Relaxed structures from a DFT study of the bcc W(110) / 7 S atoms per nm² / bcc W(110) junction

They can include metastable forms and reference structures, such as a clean host or a free molecule. Learned potentials proposed many of the starting structures, and made any amorphous part.

The stack (S4W76), relaxed in r2SCAN under constraints:
80
Lattice="7.7624 0 0 2.5875 7.3185 0 0 0 36" pbc="T T F"
W 3.881 0 6.5
W 1.294 0.915 6.5
W 6.469 1.83 6.5
W 3.881 2.744 6.5
W 1.294 3.659 6.5
W 6.469 4.574 6.5
W 3.881 5.489 6.5
W 9.056 6.404 6.5
W 0 0 8.741
W 5.175 0.915 8.741
W 2.587 1.83 8.741
W 7.762 2.744 8.741
W 5.175 3.659 8.741
W 2.587 4.574 8.741
W 7.762 5.489 8.741
W 5.175 6.404 8.741
W 1.291 0.924 10.987
W 6.464 1.817 10.994
W 3.87 2.748 10.978
W 1.298 3.653 10.983
W 6.468 4.562 10.994
W 3.891 5.502 10.989
W 9.057 6.389 10.968
W 6.465 7.317 10.984
W 5.208 0.891 13.141
W 5.145 3.715 13.17
W 2.609 4.591 13.208
W 7.766 5.486 13.202
W 5.189 6.413 13.243
W 2.597 7.277 13.207
W 2.586 1.816 13.263
W 7.802 2.746 13.259
S 6.119 2.251 14.895
W 1.103 0.838 15.506
W 1.395 3.708 15.511
W 6.443 4.561 15.477
W 3.887 5.49 15.477
W 9.104 6.333 15.459
S 3.178 2.118 15.559
S 6.874 6.856 16.081
S 5.812 1.499 17.748
W 5.191 6.446 17.748
W 7.714 0.033 17.776
W 2.525 1.892 17.825
W 7.861 2.843 17.769
W 5.169 3.782 17.847
W 2.631 4.64 17.809
W 7.829 5.47 17.829
W 3.858 0.026 20.02
W 1.266 0.929 20.02
W 6.433 1.831 20.034
W 3.82 2.766 20.05
W 9.02 3.672 20.049
W 6.433 4.6 20.023
W 3.859 5.53 20.039
W 9.021 6.387 20.055
W 7.747 0.028 22.274
W 5.155 0.939 22.266
W 2.565 1.858 22.274
W 7.743 2.77 22.272
W 5.16 3.686 22.268
W 2.578 4.602 22.276
W 7.748 5.507 22.281
W 5.168 6.434 22.254
W 3.857 0.022 24.515
W 1.27 0.936 24.515
W 6.445 1.851 24.515
W 3.857 2.766 24.515
W 9.032 3.681 24.515
W 6.445 4.596 24.515
W 3.857 5.511 24.515
W 9.032 6.425 24.515
W 7.739 0.022 26.756
W 5.151 0.936 26.756
W 2.564 1.851 26.756
W 7.739 2.766 26.756
W 5.151 3.681 26.756
W 2.564 4.596 26.756
W 7.739 5.511 26.756
W 5.151 6.425 26.756

The stack (S4W84), relaxed in r2SCAN under constraints:
88
Lattice="7.7624 0 0 2.5875 7.3185 0 0 0 36" pbc="T T F"
W 3.881 0 6.5
W 1.294 0.915 6.5
W 6.469 1.83 6.5
W 3.881 2.744 6.5
W 1.294 3.659 6.5
W 6.469 4.574 6.5
W 3.881 5.489 6.5
W 9.056 6.404 6.5
W 0 0 8.741
W 5.175 0.915 8.741
W 2.587 1.83 8.741
W 7.762 2.744 8.741
W 5.175 3.659 8.741
W 2.587 4.574 8.741
W 7.762 5.489 8.741
W 5.175 6.404 8.741
W 1.292 0.915 10.994
W 6.467 1.828 10.984
W 3.878 2.744 10.981
W 9.055 3.661 10.993
W 6.467 4.572 10.985
W 3.878 5.488 10.986
W 9.057 6.404 10.989
W 6.466 7.317 10.989
W 0.003 0.003 13.226
W 5.169 0.929 13.206
W 2.577 1.817 13.23
W 7.759 2.756 13.233
W 5.168 3.665 13.22
W 2.596 4.568 13.218
W 7.765 5.502 13.232
W 5.175 6.392 13.226
W 6.467 1.834 15.446
W 1.323 3.605 15.414
W 9.021 6.427 15.381
W 3.874 0.041 15.45
W 1.28 0.904 15.488
W 3.859 2.729 15.453
W 6.431 4.572 15.5
W 3.883 5.506 15.51
S 8.106 5.07 17.137
W 5.128 0.983 17.698
W 2.586 1.83 17.715
W 7.791 2.756 17.716
W 5.367 6.475 17.746
W 5.075 3.608 17.753
S 3.289 5.196 17.801
S 7.362 0.462 18.32
W 1.282 0.869 19.99
W 6.374 4.472 20.009
S 8.423 5.816 19.989
W 6.52 7.282 20.019
W 6.407 1.846 20.071
W 3.843 2.674 20.051
W 1.306 3.533 20.089
W 3.946 5.42 20.069
W 5.216 0.926 22.296
W 2.614 1.784 22.281
W 7.803 2.713 22.264
W 5.216 3.642 22.291
W 2.654 4.548 22.292
W 7.802 5.482 22.276
W 5.208 6.384 22.261
W 2.616 7.287 22.262
W 1.307 0.88 24.495
W 6.489 1.806 24.522
W 3.897 2.712 24.516
W 1.315 3.627 24.51
W 6.494 4.544 24.513
W 3.909 5.456 24.516
W 9.082 6.375 24.507
W 6.49 7.286 24.516
W 5.205 0.889 26.757
W 2.618 1.804 26.757
W 7.793 2.719 26.757
W 5.205 3.634 26.757
W 2.618 4.549 26.757
W 7.793 5.463 26.757
W 5.205 6.378 26.757
W 2.618 7.293 26.757
W 1.324 0.889 28.997
W 6.499 1.804 28.997
W 3.911 2.719 28.997
W 1.324 3.634 28.997
W 6.499 4.549 28.997
W 3.911 5.463 28.997
W 9.086 6.378 28.997
W 6.499 7.293 28.997

The stack (S4W85), relaxed in r2SCAN under constraints:
89
Lattice="7.7624 0 0 2.5875 7.3185 0 0 0 36" pbc="T T F"
W 3.881 0 6.5
W 1.294 0.915 6.5
W 6.469 1.83 6.5
W 3.881 2.744 6.5
W 1.294 3.659 6.5
W 6.469 4.574 6.5
W 3.881 5.489 6.5
W 9.056 6.404 6.5
W 0 0 8.741
W 5.175 0.915 8.741
W 2.587 1.83 8.741
W 7.762 2.744 8.741
W 5.175 3.659 8.741
W 2.587 4.574 8.741
W 7.762 5.489 8.741
W 5.175 6.404 8.741
W 3.884 0.004 10.979
W 1.291 0.916 10.993
W 6.472 1.826 10.986
W 3.883 2.744 10.986
W 9.053 3.659 10.987
W 6.472 4.572 10.99
W 3.88 5.488 10.987
W 9.057 6.406 10.984
W 7.758 0.013 13.233
W 5.178 0.913 13.227
W 2.586 1.83 13.221
W 5.198 3.642 13.202
W 2.574 4.57 13.212
W 7.757 5.502 13.226
W 5.182 6.412 13.216
W 7.773 2.751 13.251
W 3.986 5.385 15.308
W 3.856 2.744 15.443
W 3.877 0.028 15.487
W 1.269 0.941 15.529
W 6.426 1.878 15.475
W 9.039 3.662 15.494
W 6.488 4.592 15.496
W 9.03 6.413 15.496
S 3.025 6.578 17.009
W 7.673 2.808 17.746
W 5.112 3.67 17.744
W 5.274 6.511 17.748
W 5.129 0.99 17.75
W 2.576 1.979 17.76
W 7.692 5.507 17.785
S 2.849 4.209 18.465
S 7.281 0.619 18.64
S 4.406 6.105 20.029
W 3.859 0.215 20.099
W 8.954 3.822 20.126
W 6.367 4.714 20.103
W 1.212 1.116 20.176
W 3.828 2.852 20.204
W 8.875 6.557 20.231
W 6.332 2.087 20.252
W 7.61 0.163 22.437
W 5.04 1.064 22.435
W 2.464 1.99 22.403
W 7.647 2.915 22.419
W 5.04 3.798 22.431
W 2.464 4.737 22.403
W 7.625 5.638 22.4
W 5.03 6.549 22.372
W 3.75 0.159 24.64
W 1.174 1.078 24.644
W 6.349 1.995 24.648
W 8.945 3.829 24.632
W 6.344 4.74 24.64
W 3.757 5.654 24.637
W 3.758 2.903 24.656
W 8.926 6.567 24.653
W 7.635 0.164 26.889
W 5.047 1.078 26.889
W 2.46 1.993 26.889
W 7.635 2.908 26.889
W 5.047 3.823 26.889
W 2.46 4.738 26.889
W 7.635 5.652 26.889
W 5.047 6.567 26.889
W 3.753 0.164 29.13
W 1.166 1.078 29.13
W 6.341 1.993 29.13
W 3.753 2.908 29.13
W 8.928 3.823 29.13
W 6.341 4.738 29.13
W 3.753 5.652 29.13
W 8.928 6.567 29.13

The stack (S4W84), relaxed in r2SCAN under constraints:
88
Lattice="7.7624 0 0 2.5875 7.3185 0 0 0 36" pbc="T T F"
W 3.881 0 6.5
W 1.294 0.915 6.5
W 6.469 1.83 6.5
W 3.881 2.744 6.5
W 1.294 3.659 6.5
W 6.469 4.574 6.5
W 3.881 5.489 6.5
W 9.056 6.404 6.5
W 0 0 8.741
W 5.175 0.915 8.741
W 2.587 1.83 8.741
W 7.762 2.744 8.741
W 5.175 3.659 8.741
W 2.587 4.574 8.741
W 7.762 5.489 8.741
W 5.175 6.404 8.741
W 1.292 0.914 10.988
W 6.468 1.827 10.988
W 3.88 2.748 10.978
W 9.055 3.66 10.993
W 6.473 4.572 10.99
W 3.877 5.486 10.991
W 9.058 6.399 10.987
W 6.466 7.312 10.985
W 5.174 0.919 13.178
W 2.573 1.817 13.215
W 7.765 2.749 13.232
W 5.178 3.669 13.227
W 2.593 4.572 13.231
W 7.773 5.488 13.248
W 5.178 6.389 13.219
W 10.343 7.301 13.241
W 6.418 1.807 15.383
W 3.867 2.717 15.385
W 6.469 7.297 15.394
W 1.249 0.928 15.453
W 1.311 3.66 15.471
W 3.933 5.475 15.518
W 9.042 6.447 15.463
W 6.529 4.518 15.559
S 2.798 4.423 17.438
S 5.132 6.912 17.372
W 4.941 0.868 17.681
W 2.381 1.956 17.68
W 7.517 2.381 17.715
W 4.956 3.469 17.715
S 7.353 4.744 18.023
S 9.687 7.233 17.957
W 5.956 7.138 19.837
W 0.824 0.677 19.924
W 8.649 3.41 19.943
W 3.443 5.209 19.932
W 8.552 6.181 19.877
W 6.031 1.62 20.011
W 3.48 2.53 20.012
W 6.016 4.359 20.001
W 4.712 6.168 22.147
W 4.719 0.668 22.168
W 2.133 1.588 22.163
W 7.325 2.52 22.18
W 4.724 3.418 22.217
W 2.142 4.355 22.154
W 7.307 5.267 22.176
W 9.892 7.084 22.164
W 0.843 0.678 24.402
W 6.017 1.59 24.417
W 3.429 2.51 24.407
W 8.606 3.424 24.407
W 6.019 4.344 24.41
W 3.427 5.258 24.408
W 8.608 6.17 24.404
W 6.012 7.084 24.405
W 4.722 0.68 26.654
W 2.134 1.595 26.654
W 7.309 2.51 26.654
W 4.722 3.425 26.654
W 2.134 4.339 26.654
W 7.309 5.254 26.654
W 4.722 6.169 26.654
W 9.897 7.084 26.654
W 0.841 0.68 28.895
W 6.016 1.595 28.895
W 3.428 2.51 28.895
W 8.603 3.425 28.895
W 6.016 4.339 28.895
W 3.428 5.254 28.895
W 8.603 6.169 28.895
W 6.016 7.084 28.895

The stack (S4W76), relaxed in r2SCAN under constraints:
80
Lattice="7.7624 0 0 2.5875 7.3185 0 0 0 36" pbc="T T F"
W 3.881 0 6.5
W 1.294 0.915 6.5
W 6.469 1.83 6.5
W 3.881 2.744 6.5
W 1.294 3.659 6.5
W 6.469 4.574 6.5
W 3.881 5.489 6.5
W 9.056 6.404 6.5
W 0 0 8.741
W 5.175 0.915 8.741
W 2.587 1.83 8.741
W 7.762 2.744 8.741
W 5.175 3.659 8.741
W 2.587 4.574 8.741
W 7.762 5.489 8.741
W 5.175 6.404 8.741
W 1.292 0.91 10.984
W 6.468 1.83 10.987
W 3.882 2.744 10.987
W 9.057 3.664 10.978
W 6.469 4.576 10.992
W 3.887 5.489 10.99
W 9.053 6.403 10.99
W 6.472 7.315 10.987
W 5.171 0.901 13.24
W 2.59 1.838 13.178
W 7.751 2.736 13.215
W 5.18 3.668 13.23
W 2.593 4.587 13.226
W 7.77 5.491 13.23
W 5.188 6.407 13.247
W 2.594 7.307 13.217
W 1.299 0.898 15.394
W 6.43 1.846 15.45
W 3.836 2.727 15.379
W 9.047 3.637 15.384
W 3.871 0.047 15.461
W 6.49 4.579 15.472
W 9.11 6.393 15.515
W 3.945 5.436 15.556
S 7.722 0.51 17.369
S 7.984 5.342 17.433
W 2.361 1.787 17.678
W 7.564 2.87 17.679
W 4.941 3.294 17.712
W 2.383 4.388 17.714
S 4.519 0.83 17.961
S 4.772 5.658 18.025
W 0.783 0.736 19.846
W 6.002 1.594 19.928
W 6.066 4.323 19.949
W 8.621 6.121 19.934
W 5.964 7.093 19.888
W 3.447 2.535 20.014
W 8.658 3.441 20.016
W 3.431 5.267 20.009
W 9.896 7.087 22.149
W 4.727 0.684 22.164
W 2.141 1.589 22.168
W 7.315 2.506 22.167
W 4.748 3.439 22.179
W 2.144 4.34 22.218
W 7.326 5.274 22.155
W 4.73 6.187 22.177
W 0.851 0.683 24.416
W 6.026 1.598 24.416
W 3.438 2.513 24.416
W 8.613 3.428 24.416
W 6.026 4.343 24.416
W 3.438 5.257 24.416
W 8.613 6.172 24.416
W 6.026 7.087 24.416
W 4.732 0.683 26.656
W 2.144 1.598 26.656
W 7.319 2.513 26.656
W 4.732 3.428 26.656
W 2.145 4.343 26.656
W 7.319 5.257 26.656
W 4.732 6.172 26.656
W 9.907 7.087 26.656

The stack (S4W77), relaxed in r2SCAN under constraints:
81
Lattice="7.7624 0 0 2.5875 7.3185 0 0 0 36" pbc="T T F"
W 3.881 0 6.5
W 1.294 0.915 6.5
W 6.469 1.83 6.5
W 3.881 2.744 6.5
W 1.294 3.659 6.5
W 6.469 4.574 6.5
W 3.881 5.489 6.5
W 9.056 6.404 6.5
W 0 0 8.741
W 5.175 0.915 8.741
W 2.587 1.83 8.741
W 7.762 2.744 8.741
W 5.175 3.659 8.741
W 2.587 4.574 8.741
W 7.762 5.489 8.741
W 5.175 6.404 8.741
W 1.277 0.908 10.973
W 6.471 1.82 10.989
W 3.888 2.745 10.977
W 9.046 3.681 10.968
W 6.469 4.565 10.98
W 3.878 5.486 10.998
W 9.057 6.404 11.008
W 6.473 7.312 10.992
W 2.513 1.962 13.075
W 7.764 2.756 13.232
W 5.219 3.592 13.206
W 7.79 5.428 13.232
W 5.222 6.377 13.172
W 7.718 0.038 13.259
W 5.186 0.89 13.306
W 2.591 4.594 13.287
S 3.305 0.661 14.778
S 4.26 5.016 15.014
S 0.591 0.236 15.585
W 6.589 1.793 15.601
W 3.919 2.728 15.64
W 1.304 3.546 15.612
W 6.503 4.431 15.572
W 8.957 6.192 15.592
S 6.833 6.629 16.387
W 5.252 0.819 17.893
W 2.643 1.748 17.933
W 7.844 2.619 17.909
W 5.256 3.522 17.94
W 2.68 4.429 17.894
W 2.666 7.168 17.886
W 7.898 5.26 18.022
W 5.236 6.241 18.051
W 1.362 0.779 20.169
W 6.546 1.676 20.165
W 3.95 2.584 20.153
W 1.378 3.509 20.17
W 6.548 4.407 20.198
W 3.946 5.336 20.178
W 9.139 6.265 20.183
W 6.543 7.16 20.177
W 5.252 0.767 22.415
W 2.665 1.675 22.402
W 7.841 2.591 22.419
W 5.25 3.505 22.412
W 2.664 4.418 22.41
W 7.84 5.336 22.414
W 5.248 6.251 22.416
W 2.668 7.17 22.412
W 1.367 0.76 24.659
W 6.542 1.675 24.659
W 3.955 2.59 24.659
W 1.367 3.504 24.659
W 6.542 4.419 24.659
W 3.955 5.334 24.659
W 9.13 6.249 24.659
W 6.542 7.164 24.659
W 5.249 0.76 26.9
W 2.661 1.675 26.9
W 7.836 2.59 26.9
W 5.249 3.504 26.9
W 2.661 4.419 26.9
W 7.836 5.334 26.9
W 5.249 6.249 26.9
W 2.661 7.164 26.9

The stack (S4W77), relaxed in r2SCAN under constraints:
81
Lattice="7.7624 0 0 2.5875 7.3185 0 0 0 36" pbc="T T F"
W 3.881 0 6.5
W 1.294 0.915 6.5
W 6.469 1.83 6.5
W 3.881 2.744 6.5
W 1.294 3.659 6.5
W 6.469 4.574 6.5
W 3.881 5.489 6.5
W 9.056 6.404 6.5
W 0 0 8.741
W 5.175 0.915 8.741
W 2.587 1.83 8.741
W 7.762 2.744 8.741
W 5.175 3.659 8.741
W 2.587 4.574 8.741
W 7.762 5.489 8.741
W 5.175 6.404 8.741
W 3.879 0.004 10.983
W 1.294 0.917 10.99
W 6.47 1.829 10.993
W 3.879 2.746 10.991
W 9.051 3.667 10.972
W 6.465 4.57 10.98
W 3.881 5.489 10.995
W 9.062 6.406 10.98
W 5.206 0.896 13.187
W 2.545 1.892 13.158
W 7.757 2.774 13.213
W 2.563 4.591 13.215
W 7.783 5.462 13.179
W 5.184 6.367 13.187
W 0.03 0.003 13.267
W 5.166 3.633 13.267
S 6.724 6.959 14.996
S 2.632 1.774 15.548
S 0.765 0.274 15.574
W 6.68 1.847 15.566
S 4.666 3.033 15.574
W 9.048 3.675 15.568
W 6.54 4.664 15.572
W 3.797 5.298 15.565
W 8.951 6.37 15.573
W 0.01 0.001 17.824
W 5.178 3.656 17.823
W 5.2 0.888 17.873
W 2.584 1.842 17.92
W 7.767 2.786 17.868
W 2.552 4.587 17.867
W 7.757 5.502 17.902
W 5.197 6.371 17.872
W 3.88 0.009 20.092
W 1.29 0.93 20.091
W 6.459 1.828 20.068
W 3.875 2.759 20.09
W 9.052 3.672 20.117
W 6.468 4.573 20.109
W 3.892 5.502 20.066
W 9.065 6.408 20.108
W 7.763 0.006 22.321
W 5.172 0.923 22.326
W 2.588 1.836 22.331
W 7.762 2.749 22.337
W 5.175 3.666 22.321
W 2.59 4.581 22.336
W 7.76 5.5 22.333
W 5.175 6.414 22.327
W 3.881 0.008 24.575
W 1.294 0.923 24.575
W 6.469 1.838 24.575
W 3.881 2.753 24.575
W 9.056 3.667 24.575
W 6.469 4.582 24.575
W 3.881 5.497 24.575
W 9.056 6.412 24.575
W 7.762 0.008 26.816
W 5.175 0.923 26.816
W 2.587 1.838 26.816
W 7.762 2.753 26.816
W 5.175 3.667 26.816
W 2.587 4.582 26.816
W 7.762 5.497 26.816
W 5.175 6.412 26.816

The stack (S4W78), relaxed in r2SCAN under constraints:
82
Lattice="7.7624 0 0 2.5875 7.3185 0 0 0 36" pbc="T T F"
W 3.881 0 6.5
W 1.294 0.915 6.5
W 6.469 1.83 6.5
W 3.881 2.744 6.5
W 1.294 3.659 6.5
W 6.469 4.574 6.5
W 3.881 5.489 6.5
W 9.056 6.404 6.5
W 0 0 8.741
W 5.175 0.915 8.741
W 2.587 1.83 8.741
W 7.762 2.744 8.741
W 5.175 3.659 8.741
W 2.587 4.574 8.741
W 7.762 5.489 8.741
W 5.175 6.404 8.741
W 3.883 0 10.986
W 1.294 0.918 10.983
W 6.471 1.828 10.988
W 3.879 2.747 10.988
W 9.055 3.659 10.99
W 6.47 4.568 10.983
W 3.88 5.483 10.987
W 9.057 6.401 10.986
W 5.183 0.93 13.205
W 2.581 1.834 13.222
W 7.771 2.734 13.242
W 5.186 3.65 13.236
W 2.601 4.565 13.236
W 7.758 5.472 13.225
W 5.185 6.402 13.196
W 2.602 7.315 13.228
W 3.798 0.076 15.38
W 9.016 6.473 15.378
W 1.292 0.88 15.525
W 6.489 1.811 15.521
W 3.928 2.695 15.489
W 1.347 3.551 15.492
W 6.488 4.505 15.517
W 3.964 5.463 15.487
S 2.26 5.152 16.967
S 7.351 6.061 17.037
W 2.631 1.726 17.822
W 7.743 2.617 17.817
W 5.226 3.53 17.798
W 5.24 0.863 17.905
W 5.238 6.381 17.921
W 2.714 7.289 17.907
S 3.114 3.842 18.692
S 8.203 4.751 18.764
W 1.382 0.774 20.208
W 6.58 1.706 20.205
W 6.497 4.443 20.242
W 3.975 5.4 20.214
W 9.114 6.354 20.241
W 6.53 7.21 20.243
W 4.076 2.51 20.352
W 1.446 3.43 20.354
W 5.291 0.752 22.506
W 2.691 1.657 22.523
W 7.859 2.59 22.497
W 5.276 3.503 22.531
W 2.701 4.432 22.502
W 7.86 5.339 22.493
W 5.272 6.255 22.49
W 2.691 7.171 22.486
W 1.402 0.756 24.747
W 6.577 1.671 24.747
W 3.99 2.586 24.747
W 1.402 3.501 24.747
W 6.577 4.416 24.747
W 3.99 5.33 24.747
W 9.165 6.245 24.747
W 6.577 7.16 24.747
W 5.284 0.756 26.988
W 2.696 1.671 26.988
W 7.871 2.586 26.988
W 5.284 3.501 26.988
W 2.696 4.416 26.988
W 7.871 5.33 26.988
W 5.284 6.245 26.988
W 2.696 7.16 26.988

The stack (S4W78), relaxed in r2SCAN under constraints:
82
Lattice="7.7624 0 0 2.5875 7.3185 0 0 0 36" pbc="T T F"
W 3.881 0 6.5
W 1.294 0.915 6.5
W 6.469 1.83 6.5
W 3.881 2.744 6.5
W 1.294 3.659 6.5
W 6.469 4.574 6.5
W 3.881 5.489 6.5
W 9.056 6.404 6.5
W 0 0 8.741
W 5.175 0.915 8.741
W 2.587 1.83 8.741
W 7.762 2.744 8.741
W 5.175 3.659 8.741
W 2.587 4.574 8.741
W 7.762 5.489 8.741
W 5.175 6.404 8.741
W 3.871 0.002 10.981
W 1.304 0.9 10.979
W 6.467 1.83 10.974
W 3.868 2.759 10.979
W 1.301 3.657 10.981
W 6.464 4.575 10.989
W 3.88 5.489 11.001
W 9.057 6.402 10.989
W 5.093 1.033 13.131
W 7.838 2.627 13.131
W 2.615 4.527 13.244
W 7.759 5.489 13.204
W 5.141 6.451 13.244
W 2.584 1.83 13.281
W 5.152 3.699 13.285
W 2.603 7.279 13.285
S 6.94 3.958 14.814
S 8.576 7.021 14.814
W 3.819 0.077 15.635
W 1.313 0.932 15.632
W 3.852 2.727 15.632
W 1.346 3.582 15.636
W 3.876 5.489 15.555
W 6.463 1.83 15.712
S 6.042 5.22 16.447
S 9.47 5.758 16.447
W 7.726 0.03 17.974
W 5.134 0.956 18.015
W 2.58 1.829 17.982
W 7.788 2.703 18.015
W 5.196 3.63 17.974
W 2.664 4.462 18.126
W 7.755 5.489 18.054
W 5.084 6.515 18.126
W 3.874 0.01 20.28
W 1.276 0.931 20.284
W 6.46 1.83 20.258
W 3.882 2.728 20.284
W 9.045 3.649 20.28
W 6.459 4.571 20.274
W 3.872 5.489 20.291
W 9.048 6.407 20.274
W 7.751 0.002 22.515
W 5.169 0.913 22.514
W 2.577 1.83 22.516
W 7.747 2.746 22.514
W 5.166 3.657 22.515
W 2.575 4.572 22.516
W 7.752 5.489 22.517
W 5.167 6.405 22.516
W 3.869 0 24.761
W 1.282 0.915 24.761
W 6.457 1.83 24.761
W 3.869 2.744 24.761
W 9.044 3.659 24.761
W 6.457 4.574 24.761
W 3.869 5.489 24.761
W 9.044 6.404 24.761
W 7.751 0 27.002
W 5.163 0.915 27.002
W 2.576 1.83 27.002
W 7.751 2.744 27.002
W 5.163 3.659 27.002
W 2.576 4.574 27.002
W 7.751 5.489 27.002
W 5.163 6.404 27.002

The stack (S4W76), relaxed in r2SCAN under constraints:
80
Lattice="7.7624 0 0 2.5875 7.3185 0 0 0 36" pbc="T T F"
W 3.881 0 6.5
W 1.294 0.915 6.5
W 6.469 1.83 6.5
W 3.881 2.744 6.5
W 1.294 3.659 6.5
W 6.469 4.574 6.5
W 3.881 5.489 6.5
W 9.056 6.404 6.5
W 0 0 8.741
W 5.175 0.915 8.741
W 2.587 1.83 8.741
W 7.762 2.744 8.741
W 5.175 3.659 8.741
W 2.587 4.574 8.741
W 7.762 5.489 8.741
W 5.175 6.404 8.741
W 3.894 0.009 11.004
W 1.296 0.909 10.975
W 6.456 1.82 11.005
W 3.875 2.753 10.972
W 9.046 3.646 10.992
W 6.474 4.571 10.974
W 3.897 5.494 10.992
W 9.065 6.392 10.971
W 5.197 0.882 13.166
W 2.562 1.813 13.2
W 5.2 3.681 13.198
W 2.586 4.577 13.188
W 7.781 5.485 13.181
W 2.585 7.298 13.182
W 7.754 2.737 13.267
W 5.184 6.409 13.266
S 3.844 2.806 15.071
W 1.253 0.859 15.47
W 1.4 3.687 15.452
W 6.534 4.589 15.468
W 3.817 5.399 15.451
W 9.04 6.423 15.475
S 6.805 1.526 15.813
S 6.64 6.896 15.813
W 7.72 0.017 17.741
W 2.477 1.914 17.744
W 7.769 2.818 17.665
W 5.127 3.785 17.739
W 7.756 5.529 17.741
W 5.098 6.417 17.663
W 2.543 4.633 17.77
S 4.798 1.436 18.158
W 3.851 0.042 19.934
W 1.251 0.977 19.936
W 6.433 1.869 19.931
W 6.418 4.631 19.934
W 3.803 2.851 20.003
W 8.994 3.721 19.976
W 3.84 5.565 19.975
W 9.033 6.431 19.959
W 7.717 0.066 22.204
W 5.128 0.976 22.185
W 2.537 1.89 22.196
W 7.708 2.802 22.185
W 5.129 3.723 22.196
W 2.538 4.638 22.204
W 7.711 5.55 22.205
W 5.134 6.47 22.184
W 3.833 0.063 24.44
W 1.246 0.978 24.44
W 6.421 1.892 24.44
W 3.833 2.807 24.44
W 9.008 3.722 24.44
W 6.421 4.637 24.44
W 3.833 5.552 24.44
W 9.008 6.466 24.44
W 7.714 0.063 26.681
W 5.127 0.978 26.681
W 2.54 1.892 26.681
W 7.714 2.807 26.681
W 5.127 3.722 26.681
W 2.54 4.637 26.681
W 7.714 5.552 26.681
W 5.127 6.466 26.681

The stack (S4W77), relaxed in r2SCAN under constraints:
81
Lattice="7.7624 0 0 2.5875 7.3185 0 0 0 36" pbc="T T F"
W 3.881 0 6.5
W 1.294 0.915 6.5
W 6.469 1.83 6.5
W 3.881 2.744 6.5
W 1.294 3.659 6.5
W 6.469 4.574 6.5
W 3.881 5.489 6.5
W 9.056 6.404 6.5
W 0 0 8.741
W 5.175 0.915 8.741
W 2.587 1.83 8.741
W 7.762 2.744 8.741
W 5.175 3.659 8.741
W 2.587 4.574 8.741
W 7.762 5.489 8.741
W 5.175 6.404 8.741
W 1.287 0.913 10.986
W 6.471 1.828 10.994
W 3.878 2.746 10.978
W 9.051 3.663 10.984
W 6.47 4.572 10.986
W 3.881 5.491 10.99
W 9.057 6.4 10.992
W 6.471 7.317 10.985
W 5.186 0.929 13.203
W 2.575 1.839 13.188
W 7.747 2.731 13.236
W 5.184 3.661 13.227
W 2.602 4.577 13.228
W 7.78 5.498 13.242
W 5.172 6.398 13.214
W 10.332 7.302 13.254
W 3.875 0.058 15.363
W 1.291 0.893 15.41
W 3.877 2.726 15.408
W 9.048 3.639 15.411
W 6.464 4.562 15.455
W 3.911 5.476 15.499
W 9.019 6.363 15.496
W 6.471 1.866 15.567
S 7.914 1.098 17.627
W 2.53 1.754 17.686
W 5.075 3.503 17.748
W 2.549 4.299 17.658
W 6.5 6.31 17.667
W 7.672 3.448 17.923
S 4.331 5.772 18.208
S 8.682 5.803 18.213
S 4.782 1.184 18.373
W 0.701 1.433 20.107
W 3.318 3.253 20.23
W 5.898 5.044 20.179
W 3.266 0.527 20.262
W 5.916 2.377 20.259
W 8.563 4.194 20.295
W 3.279 6.02 20.314
W 8.435 6.955 20.266
W 7.187 0.524 22.463
W 4.592 1.427 22.47
W 2.003 2.338 22.452
W 7.195 3.259 22.455
W 4.604 4.173 22.463
W 2.017 5.091 22.489
W 7.184 5.998 22.452
W 4.59 6.921 22.455
W 3.305 0.512 24.705
W 0.718 1.427 24.705
W 5.893 2.342 24.705
W 3.305 3.256 24.705
W 8.48 4.171 24.705
W 5.893 5.086 24.705
W 3.305 6.001 24.705
W 8.48 6.916 24.705
W 7.187 0.512 26.946
W 4.599 1.427 26.946
W 2.012 2.342 26.946
W 7.187 3.256 26.946
W 4.599 4.171 26.946
W 2.012 5.086 26.946
W 7.187 6.001 26.946
W 4.599 6.916 26.946

The stack (S4W77), relaxed in r2SCAN under constraints:
81
Lattice="7.7624 0 0 2.5875 7.3185 0 0 0 36" pbc="T T F"
W 3.881 0 6.5
W 1.294 0.915 6.5
W 6.469 1.83 6.5
W 3.881 2.744 6.5
W 1.294 3.659 6.5
W 6.469 4.574 6.5
W 3.881 5.489 6.5
W 9.056 6.404 6.5
W 0 0 8.741
W 5.175 0.915 8.741
W 2.587 1.83 8.741
W 7.762 2.744 8.741
W 5.175 3.659 8.741
W 2.587 4.574 8.741
W 7.762 5.489 8.741
W 5.175 6.404 8.741
W 1.312 0.928 10.997
W 6.473 1.837 10.979
W 3.872 2.739 10.98
W 9.042 3.665 10.979
W 6.474 4.579 10.99
W 3.89 5.491 10.979
W 9.067 6.411 10.985
W 6.469 7.303 10.979
W 5.188 0.876 13.156
W 2.61 1.846 13.179
W 5.182 3.663 13.197
W 2.555 4.6 13.156
W 7.761 5.488 13.237
W 10.343 7.314 13.198
W 7.718 2.739 13.278
W 5.155 6.364 13.28
S 7.704 1.688 15.511
S 2.984 2.114 15.547
W 9.073 3.785 15.544
W 6.588 4.659 15.518
W 9.13 6.459 15.488
S 4.162 6.709 15.516
W 6.589 7.294 15.541
W 5.465 2.198 15.569
W 3.891 4.43 15.565
W 7.711 2.753 17.814
W 7.698 5.444 17.846
W 5.166 6.358 17.815
S 9.839 6.962 17.789
W 2.606 1.847 17.905
W 5.184 3.669 17.904
W 5.193 0.891 17.961
W 2.57 4.603 17.959
W 1.294 0.92 20.07
W 6.487 1.877 20.135
W 3.864 2.737 20.112
W 9.051 3.67 20.103
W 6.48 4.585 20.121
W 3.928 5.496 20.134
W 9.081 6.424 20.097
W 6.473 7.315 20.103
W 7.761 0.004 22.333
W 5.172 0.92 22.343
W 2.577 1.828 22.327
W 2.586 4.576 22.343
W 7.769 5.499 22.343
W 7.765 2.754 22.352
W 5.172 3.662 22.353
W 5.18 6.409 22.351
W 3.883 0.007 24.588
W 1.295 0.921 24.588
W 6.47 1.836 24.588
W 3.883 2.751 24.588
W 9.058 3.666 24.588
W 6.47 4.581 24.588
W 3.883 5.495 24.588
W 9.058 6.41 24.588
W 7.764 0.007 26.829
W 5.176 0.921 26.829
W 2.589 1.836 26.829
W 7.764 2.751 26.829
W 5.176 3.666 26.829
W 2.589 4.581 26.829
W 7.764 5.495 26.829
W 5.176 6.41 26.829
